Relaxed crystal structures

ThNb2N4 (Cmcm), relaxed in r2SCAN:
{"group": "Cmcm", "cell": {"a": 3.251, "b": 10.203, "c": 10.465}, "sites": [["Th", "4c", 0, 0.119, 0.25], ["Nb", "8f", 0, 0.3761, 0.0607], ["N", "4a", 0, 0, 0], ["N", "4c", 0, 0.4354, 0.25], ["N", "8f", 0, 0.2678, 0.6107]]}
